Relaxed structures from a DFT study of the gas-phase oxidative addition Pt(PF3)3 + H2O → PtH(OH)(PF3)3

They can include metastable forms and fragments. Learned potentials proposed many of the starting structures.

A free molecule (9 F, 2 H, 1 O, 3 P and 1 Pt atoms, singlet), relaxed in ωB97X-D3(BJ):
16
pbc="F F F"
Pt 0.042 -0.128 -0.188
F -2.555 -2.079 -0.612
P -1.384 -1.736 0.356
F -0.86 -3.187 0.571
F -2.194 -1.568 1.676
F 0.202 2.971 -1.26
P -0.624 1.662 -1.386
F -0.73 1.579 -2.937
F -2.029 2.242 -1.066
F 2.95 1.157 0.629
P 2.184 -0.188 0.517
F 3.247 -1.022 -0.256
F 2.438 -0.722 1.954
H 0.339 -0.994 -1.472
O -0.187 1.178 1.427
H -0.838 0.833 2.046
